Relaxed structures: P31c Si3N4(10-10) on Pmc21 AlGaN2(100) [wurtzite (11-20)]

2 cells of Si3N4(10-10) on 3 of AlGaN2(100), with [0001] along [010]; the film is strained by −1.5% and −3.2% in the plane and +1.5% along its normal. The learned potential PET-MAD placed the film on the substrate, for up to three pairs of terminations. DFT then relaxed up to 6 Å on each side of the interface, with the rest of the substrate held and the rest of the film rigid, and the same atoms of each slab alone.

The interface (Al36Ga36N168Si72), relaxed in r2SCAN+rVV10:
312
Lattice="0 5.4351 0 -15.2632 0 0 0 0 51.2" pbc="T T F"
N -12.029 1.844 6.541
N -6.941 1.844 6.541
N -1.853 1.844 6.541
N -14.574 3.591 6.541
N -9.486 3.591 6.541
N -4.398 3.591 6.541
Al -10.269 1.993 6.753
Al -5.181 1.993 6.753
Al -0.094 1.993 6.753
Al -12.814 3.441 6.756
Al -7.726 3.441 6.756
Al -2.639 3.441 6.756
N -14.666 0.937 8.109
Ga -12.71 0.9 8.057
N -9.578 0.937 8.109
Ga -7.622 0.9 8.057
N -4.49 0.937 8.109
Ga -2.534 0.9 8.057
Ga -15.253 4.534 8.058
N -12.123 4.497 8.111
Ga -10.166 4.534 8.058
N -7.035 4.497 8.111
Ga -5.078 4.534 8.058
N -1.947 4.497 8.111
Al -15.261 1.819 9.699
N -12.069 1.841 9.675
Al -10.173 1.819 9.699
N -6.981 1.841 9.675
Al -5.085 1.819 9.699
N -1.893 1.841 9.675
N -14.613 3.593 9.675
Al -12.718 3.615 9.7
N -9.526 3.593 9.675
Al -7.63 3.615 9.7
N -4.438 3.593 9.675
Al -2.542 3.615 9.7
Ga -12.716 0.913 11.249
Ga -7.629 0.913 11.249
Ga -2.541 0.913 11.249
Ga -15.26 4.521 11.249
Ga -10.172 4.521 11.249
Ga -5.084 4.521 11.249
N -14.675 0.94 11.252
N -9.587 0.94 11.252
N -4.5 0.94 11.252
N -12.131 4.494 11.253
N -7.043 4.494 11.253
N -1.956 4.494 11.253
Al -10.176 1.816 12.818
Al -5.088 1.816 12.818
Al 0 1.816 12.818
N -12.064 1.854 12.818
N -6.976 1.854 12.818
N -1.889 1.854 12.818
N -14.608 3.581 12.818
Al -12.72 3.619 12.818
N -9.52 3.581 12.818
Al -7.632 3.619 12.818
N -4.433 3.581 12.818
Al -2.544 3.619 12.818
N -14.683 0.944 14.388
Ga -12.722 0.915 14.388
N -9.595 0.944 14.388
Ga -7.634 0.915 14.388
N -4.507 0.944 14.388
Ga -2.546 0.915 14.388
N -12.139 4.491 14.388
Ga -10.178 4.52 14.388
N -7.051 4.491 14.388
Ga -5.09 4.52 14.388
N -1.963 4.491 14.388
Ga -0.002 4.52 14.388
Al -10.176 1.816 15.959
Al -5.088 1.816 15.959
Al 0 1.816 15.959
N -12.064 1.854 15.959
N -6.976 1.854 15.959
N -1.889 1.854 15.959
N -14.608 3.581 15.959
Al -12.72 3.619 15.959
N -9.52 3.581 15.959
Al -7.632 3.619 15.959
N -4.433 3.581 15.959
Al -2.544 3.619 15.959
N -14.683 0.944 17.53
Ga -12.722 0.915 17.53
N -9.595 0.944 17.53
Ga -7.634 0.915 17.53
N -4.507 0.944 17.53
Ga -2.546 0.915 17.53
N -12.139 4.491 17.53
Ga -10.178 4.52 17.53
N -7.051 4.491 17.53
Ga -5.09 4.52 17.53
N -1.963 4.491 17.53
Ga -0.002 4.52 17.53
Al -10.172 1.83 19.068
N -6.961 1.848 19.113
Al -5.061 1.808 19.133
N -1.925 1.838 19.131
Al -0.033 1.818 19.075
N -12.055 1.867 19.087
N -14.636 3.579 19.093
Al -12.75 3.613 19.054
N -9.482 3.58 19.08
Al -7.595 3.624 19.117
Al -2.564 3.619 19.118
N -4.463 3.601 19.158
N -12.095 4.529 20.532
N -14.669 0.914 20.583
Ga -12.736 0.909 20.636
N -9.57 0.937 20.622
Ga -10.172 4.527 20.602
Ga -7.611 0.915 20.651
N -4.519 0.954 20.728
N -7.049 4.491 20.742
N -2.01 4.472 20.693
Ga -0.053 4.524 20.678
Ga -2.548 0.901 20.764
Ga -5.056 4.508 20.81
Al -10.278 1.818 22.101
Al -15.146 1.855 22.113
N -14.53 3.569 22.132
Al -12.719 3.672 22.058
N -12.112 1.912 22.218
N -9.585 3.549 22.199
N -6.967 1.882 22.302
N -1.778 1.858 22.274
Al -7.702 3.623 22.287
Al -2.511 3.606 22.333
Al -5.007 1.787 22.369
N -4.469 3.582 22.475
N -12.341 4.667 23.524
Ga -7.817 0.846 23.569
N -9.751 0.851 23.61
N -1.546 4.429 23.616
N -4.328 0.78 23.726
N -14.691 0.932 23.695
Ga -10.538 4.362 23.671
Ga -1.365 0.851 23.897
Ga -12.803 1.041 23.864
Ga -14.651 4.365 23.922
N -7.377 4.529 23.945
Ga -5.177 4.54 24.15
Si -3.607 1.264 25.171
Si -10.098 1.401 25.196
N -9.986 3.182 25.293
Si -1.671 4.039 25.267
N -2.817 2.807 25.481
Si -8.406 4.146 25.462
N -0.004 3.857 25.678
N -2.245 0.247 25.803
N -11.819 1.478 25.763
N -9.229 0.22 26.07
N -4.842 4.465 26.057
N -12.642 4.254 26.229
N -4.868 1.657 26.258
N -7.379 3.268 26.315
Si -11.513 3.12 26.48
Si -4.085 3.099 26.661
Si -12.439 0.255 27.031
Si -4.992 0.286 27.199
Si -14.693 4.159 27.306
Si -2.024 0.343 27.602
N -14.014 0.314 27.727
Si -9.529 0.235 27.805
Si -7.177 3.95 27.805
N -6.434 0.069 28.035
N -1.119 4.375 27.996
N -11.19 0.293 28.239
N -1.169 1.665 28.219
N -11.188 2.981 28.188
N -3.612 0.313 28.279
N -3.576 3.09 28.304
N -8.775 1.605 28.406
N -14.022 2.958 28.431
N -8.756 4.321 28.425
N -6.332 2.808 28.733
Si -14.81 1.443 28.761
Si -1.92 3.092 28.806
Si -7.162 1.324 28.922
Si -9.624 2.978 28.918
Si -12.54 3.045 29.307
Si -4.826 3.007 29.472
Si -11.502 0.306 29.953
Si -3.853 0.298 29.979
N -12.437 1.669 30.351
N -12.413 4.357 30.409
N -14.993 1.099 30.478
N -4.728 1.649 30.486
N -4.771 4.376 30.457
N -7.369 1.01 30.584
N -9.563 2.885 30.624
N -1.85 2.936 30.555
N -10.056 0.179 30.902
N -2.424 0.179 30.902
Si -8.91 1.411 31.195
Si -1.279 1.411 31.195
Si -13.668 1.408 31.566
Si -6.036 1.408 31.566
Si -9.853 4.125 31.75
Si -2.221 4.125 31.75
Si -12.727 4.128 32.12
Si -5.095 4.128 32.12
N -13.873 2.898 32.413
N -6.242 2.898 32.413
N -13.33 0.193 32.728
N -5.699 0.193 32.728
N -11.181 3.775 32.786
N -3.549 3.775 32.786
N -8.591 1.645 32.884
N -0.96 1.645 32.884
N -8.595 4.372 32.909
N -0.963 4.372 32.909
Si -7.676 3.018 33.353
Si -0.044 3.018 33.353
Si -8.688 0.308 33.931
Si -1.056 0.308 33.931
Si -13.414 0.309 34.451
Si -5.782 0.309 34.451
Si -10.984 4.101 34.471
Si -3.353 4.101 34.471
N -10.186 0.168 34.751
N -2.554 0.168 34.751
N -12.591 4.358 35.026
N -4.959 4.358 35.026
N -15.021 0.309 35.064
N -7.389 0.309 35.064
N -12.591 1.64 35.098
N -4.96 1.64 35.098
N -15.022 3.027 35.06
N -7.39 3.027 35.06
N -10.185 2.886 35.374
N -2.553 2.886 35.374
Si -10.985 1.384 35.653
Si -3.353 1.384 35.653
Si -13.415 3.027 35.672
Si -5.783 3.027 35.672
Si -8.687 3.027 36.193
Si -1.055 3.027 36.193
Si -7.675 0.302 36.77
Si -0.043 0.302 36.77
N -8.594 1.656 37.215
N -0.962 1.656 37.215
N -8.592 4.365 37.239
N -0.96 4.365 37.239
N -11.18 1.059 37.337
N -3.549 1.059 37.337
N -13.332 2.91 37.395
N -5.7 2.91 37.395
N -13.872 0.179 37.709
N -6.24 0.179 37.709
Si -12.726 1.411 38.002
Si -5.095 1.411 38.002
Si -9.852 1.408 38.373
Si -2.22 1.408 38.373
Si -13.669 4.125 38.558
Si -6.037 4.125 38.558
Si -8.911 4.128 38.928
Si -1.279 4.128 38.928
N -10.057 2.898 39.221
N -2.426 2.898 39.221
N -9.514 0.193 39.535
N -1.883 0.193 39.535
N -14.996 3.775 39.593
N -7.365 3.775 39.593
N -12.436 1.637 39.683
N -4.804 1.637 39.683
N -12.4 4.376 39.666
N -4.768 4.376 39.666
Si -11.517 3.01 40.12
Si -3.885 3.01 40.12
Si -12.518 0.282 40.717
Si -4.886 0.282 40.717
Si -9.602 0.26 41.257
Si -1.97 0.26 41.257
Si -14.789 4.062 41.316
Si -7.158 4.062 41.316
N -13.94 0.105 41.65
N -6.308 0.105 41.65
N -11.216 0.247 41.816
N -3.585 0.247 41.816
N -11.247 3.014 41.8
N -3.616 3.014 41.8
N -8.798 4.282 41.773
N -1.167 4.282 41.773
N -8.89 1.482 42.179
N -1.258 1.482 42.179
N -14.065 2.866 42.279
N -6.433 2.866 42.279
Si -9.642 2.966 42.342
Si -2.01 2.966 42.342
Si -14.21 1.218 43.002
Si -6.578 1.218 43.002
Si -12.523 3.008 42.967
Si -4.891 3.008 42.967
Si -11.623 0.318 43.495
Si -3.992 0.318 43.495
N -12.64 1.545 43.776
N -5.008 1.545 43.776
Si -8.888 1.207 44.005
Si -1.256 1.207 44.005
N -9.572 2.836 44.144
N -1.94 2.836 44.144
N -12.101 4.193 44.126
N -4.469 4.193 44.126
N -15.046 0.692 44.331
N -7.414 0.692 44.331
N -10.196 0.246 44.519
N -2.564 0.246 44.519
Si -10.514 4.053 44.686
Si -2.882 4.053 44.686
